Relaxed surfaces of Ba2ScZnAuO3 (P4/nmm)

Miller indices refer to the conventional cell with roughly a = 4.2 Å, c = 17.5 Å. A slab's termination, or an adsorbate's site, needn't be the most stable one. Unless it was free, the lattice is the bulk crystal's, which may come from another functional.

A (001) slab with Au2Ba8Sc4O12 beyond the crystal's formula (6 Au, 16 Ba, 24 O, 8 Sc and 4 Zn atoms), relaxed in r2SCAN:
58
Lattice="5.8887 0 0 0 5.8887 0 0 0 47.461" pbc="T T F"
Au 4.416 0 8.337
Ba 1.472 0 9.866
Ba 4.416 2.944 9.866
O 0.003 1.476 11.517
O 2.941 1.476 11.517
O 0.003 4.413 11.517
O 2.941 4.413 11.517
Sc 4.416 0 11.866
Sc 1.472 2.944 11.897
Ba 1.472 0 13.699
Ba 4.416 2.944 13.699
O 4.416 0 13.828
O 1.472 2.944 13.854
O 1.472 0 16.262
O 4.416 2.944 16.262
Ba 4.416 0 16.559
Ba 1.472 2.944 16.566
Sc 1.472 0 18.265
Sc 4.416 2.944 18.265
O 0 1.472 18.535
O 2.945 1.472 18.535
O 0 4.417 18.535
O 2.945 4.417 18.535
Ba 4.416 0 20.337
Ba 1.472 2.944 20.339
Au 1.472 0 22.128
Au 4.416 2.944 22.128
Zn 0 1.472 23.731
Zn 2.944 1.472 23.731
Zn 0 4.416 23.731
Zn 2.944 4.416 23.731
Au 4.416 0 25.333
Au 1.472 2.944 25.333
Ba 1.472 0 27.122
Ba 4.416 2.944 27.124
O 0 1.472 28.926
O 2.945 1.472 28.926
O 0 4.416 28.926
O 2.945 4.416 28.926
Sc 4.416 0 29.196
Sc 1.472 2.944 29.196
Ba 1.472 0 30.895
Ba 4.416 2.944 30.902
O 4.416 0 31.199
O 1.472 2.944 31.199
O 1.472 0 33.607
O 4.416 2.944 33.633
Ba 4.416 0 33.762
Ba 1.472 2.944 33.762
Sc 1.472 0 35.564
Sc 4.416 2.944 35.595
O 0.003 1.469 35.944
O 2.941 1.469 35.944
O 0.003 4.42 35.944
O 2.941 4.42 35.944
Ba 4.416 0 37.595
Ba 1.472 2.944 37.595
Au 4.416 2.944 39.124

A (001) slab with Au2Ba4Sc2O6 beyond the crystal's formula (4 Au, 8 Ba, 12 O, 4 Sc and 2 Zn atoms), relaxed in r2SCAN:
30
Lattice="4.1639 0 0 0 4.1639 0 0 0 47.461" pbc="T T F"
Au 3.123 3.123 8.305
Ba 1.041 1.041 9.808
O 3.123 1.041 11.534
O 1.041 3.123 11.534
Sc 3.123 3.123 11.846
Ba 1.041 1.041 13.596
O 3.123 3.123 13.821
O 1.041 1.041 16.237
Ba 3.123 3.123 16.466
Sc 1.041 1.041 18.21
O 3.123 1.041 18.53
O 1.041 3.123 18.53
Ba 3.123 3.123 20.265
Au 1.041 1.041 22.13
Zn 3.123 1.041 23.731
Zn 1.041 3.123 23.731
Au 3.123 3.123 25.331
Ba 1.041 1.041 27.196
O 3.123 1.041 28.931
O 1.041 3.123 28.931
Sc 3.123 3.123 29.251
Ba 1.041 1.041 30.995
O 3.123 3.123 31.224
O 1.041 1.041 33.64
Ba 3.123 3.123 33.865
Sc 1.041 1.041 35.615
O 3.123 1.041 35.927
O 1.041 3.123 35.927
Ba 3.123 3.123 37.653
Au 1.041 1.041 39.156

A (001) slab with Ba4Sc2O6 beyond the crystal's formula (2 Au, 8 Ba, 12 O, 4 Sc and 2 Zn atoms), relaxed in r2SCAN:
28
Lattice="4.1639 0 0 0 4.1639 0 0 0 43.705" pbc="T T F"
Ba 1.041 1.041 7.986
O 3.123 1.041 9.635
O 1.041 3.123 9.635
Sc 3.123 3.123 10.011
Ba 1.041 1.041 11.837
O 3.123 3.123 11.972
O 1.041 1.041 14.392
Ba 3.123 3.123 14.701
Sc 1.041 1.041 16.398
O 3.123 1.041 16.663
O 1.041 3.123 16.663
Ba 3.123 3.123 18.473
Au 1.041 1.041 20.252
Zn 3.123 1.041 21.852
Zn 1.041 3.123 21.852
Au 3.123 3.123 23.453
Ba 1.041 1.041 25.232
O 3.123 1.041 27.042
O 1.041 3.123 27.042
Sc 3.123 3.123 27.307
Ba 1.041 1.041 29.004
O 3.123 3.123 29.313
O 1.041 1.041 31.733
Ba 3.123 3.123 31.868
Sc 1.041 1.041 33.694
O 3.123 1.041 34.07
O 1.041 3.123 34.07
Ba 3.123 3.123 35.719

A (001) slab with Au2Ba2Zn2 beyond the crystal's formula (4 Au, 6 Ba, 6 O, 2 Sc and 4 Zn atoms), relaxed in r2SCAN:
22
Lattice="4.1639 0 0 0 4.1639 0 0 0 40.1988" pbc="T T F"
Ba 3.123 3.123 8.355
Au 1.041 1.041 9.793
Zn 3.123 1.041 11.408
Zn 1.041 3.123 11.408
Au 3.123 3.123 12.967
Ba 1.041 1.041 14.86
O 3.123 1.041 16.598
O 1.041 3.123 16.598
Sc 3.123 3.123 16.922
Ba 1.041 1.041 18.661
O 3.123 3.123 18.894
O 1.041 1.041 21.305
Ba 3.123 3.123 21.538
Sc 1.041 1.041 23.277
O 3.123 1.041 23.601
O 1.041 3.123 23.601
Ba 3.123 3.123 25.339
Au 1.041 1.041 27.232
Zn 3.123 1.041 28.791
Zn 1.041 3.123 28.791
Au 3.123 3.123 30.406
Ba 1.041 1.041 31.844

A (001) slab (2 Au, 4 Ba, 6 O, 2 Sc and 2 Zn atoms), relaxed in r2SCAN:
16
Lattice="4.1639 0 0 0 4.1639 0 0 0 30.8215" pbc="T T F"
O 1.041 1.041 7.939
Ba 3.123 3.123 8.151
Sc 1.041 1.041 9.875
O 3.123 1.041 10.193
O 1.041 3.123 10.193
Ba 3.123 3.123 11.942
Au 1.041 1.041 13.813
Zn 3.123 1.041 15.411
Zn 1.041 3.123 15.411
Au 3.123 3.123 17.008
Ba 1.041 1.041 18.88
O 3.123 1.041 20.629
O 1.041 3.123 20.629
Sc 3.123 3.123 20.947
Ba 1.041 1.041 22.67
O 3.123 3.123 22.882

A (001) slab with Au8Ba12Sc4O12 beyond the crystal's formula (12 Au, 20 Ba, 24 O, 8 Sc and 4 Zn atoms), relaxed in r2SCAN:
68
Lattice="5.8887 0 0 0 5.8887 0 0 0 57.6334" pbc="T T F"
Ba 0.005 1.477 10.23
Ba 2.95 4.422 10.23
Au 2.95 1.477 11.374
Au 0.005 4.422 11.374
Au 4.421 0.005 13.186
Au 1.477 2.949 13.186
Ba 1.477 0.004 14.898
Ba 4.421 2.949 14.898
O 0.004 1.476 16.605
O 2.949 1.477 16.618
O 0.004 4.421 16.618
O 2.949 4.421 16.605
Sc 4.421 0.004 16.949
Sc 1.476 2.949 16.949
Ba 1.476 0.004 18.711
Ba 4.421 2.949 18.711
O 4.421 0.004 18.914
O 1.477 2.949 18.914
O 1.475 0.003 21.328
O 4.42 2.947 21.328
Ba 4.42 0.003 21.584
Ba 1.475 2.948 21.584
Sc 1.475 0.003 23.311
Sc 4.42 2.947 23.311
O 0.003 1.475 23.615
O 2.947 1.475 23.615
O 0.003 4.42 23.615
O 2.948 4.42 23.615
Ba 4.419 0.003 25.374
Ba 1.475 2.947 25.374
Au 1.474 0.002 27.216
Au 4.418 2.946 27.216
Zn 0 1.472 28.817
Zn 2.946 1.474 28.817
Zn 0.001 4.418 28.817
Zn 2.945 4.417 28.817
Au 4.416 0 30.418
Au 1.472 2.944 30.418
Ba 4.415 2.943 32.26
Ba 1.471 5.888 32.26
O 2.943 1.47 34.019
O 5.887 1.471 34.019
O 2.943 4.415 34.019
O 5.887 4.415 34.019
Sc 1.47 2.943 34.323
Sc 4.415 5.887 34.323
Ba 4.415 2.942 36.05
Ba 1.47 5.887 36.05
O 1.471 2.943 36.305
O 4.415 5.887 36.305
O 4.413 2.941 38.719
O 1.468 5.885 38.719
Ba 1.469 2.941 38.923
Ba 4.413 5.886 38.923
Sc 4.413 2.941 40.685
Sc 1.469 5.886 40.685
O 2.941 1.469 41.028
O 5.886 1.469 41.016
O 2.941 4.413 41.016
O 5.886 4.413 41.028
Ba 1.469 2.941 42.735
Ba 4.413 5.885 42.735
Au 4.412 2.94 44.447
Au 1.468 5.885 44.447
Au 5.874 1.457 46.259
Au 2.929 4.402 46.259
Ba 2.93 1.457 47.403
Ba 5.874 4.402 47.403
